Relaxed structures from a DFT study of the gas-phase reaction C6H5NH2 + cyclo[OSiH2OSiH2] → C6H5NHSiH2OSiH2OH; second reactant: a molecular model of a siloxane ring of two Si, surface modeled: silica

They can include metastable forms and fragments. Learned potentials proposed many of the starting structures.

A free molecule (6 C, 11 H, 1 N, 2 O and 2 Si atoms, singlet), relaxed in ωB97X-D3(BJ):
22
pbc="F F F"
O -0.676 1.598 -1.569
H -0.623 1.487 -0.612
Si 0.46 0.85 -2.484
H 1.825 1.125 -1.97
H 0.278 1.367 -3.856
O 0.27 -0.777 -2.538
Si -0.146 -2.083 -1.654
H -1.134 -2.914 -2.378
H 1.094 -2.847 -1.381
N -0.929 -1.628 -0.179
H -1.927 -1.762 -0.124
C -0.438 -0.665 0.708
C -1.309 0.073 1.529
H -2.383 -0.132 1.49
C -0.817 1.065 2.375
H -1.515 1.627 3.003
C 0.55 1.353 2.419
H 0.931 2.138 3.076
C 1.419 0.622 1.608
H 2.493 0.829 1.628
C 0.938 -0.379 0.764
H 1.638 -0.946 0.145

The reactants' complex (6 C, 11 H, 1 N, 2 O and 2 Si atoms, singlet), relaxed in ωB97X-D3(BJ):
22
pbc="F F F"
N -0.567 0.954 -0.22
H -0.47 1.524 -1.052
H -1.237 1.404 0.394
C -0.899 -0.405 -0.507
C -0.459 -0.991 -1.697
H 0.092 -0.391 -2.427
C -0.721 -2.339 -1.942
H -0.378 -2.793 -2.876
C -1.413 -3.106 -1.003
H -1.617 -4.162 -1.198
C -1.842 -2.516 0.188
H -2.381 -3.11 0.931
C -1.584 -1.169 0.441
H -1.911 -0.708 1.377
O 2.807 1.696 1.624
Si 1.366 1.173 0.821
H 0.716 0.302 1.829
H 1.884 0.477 -0.381
O 0.938 2.821 0.726
Si 2.348 3.269 1.506
H 2.1 3.95 2.801
H 3.228 4.119 0.665
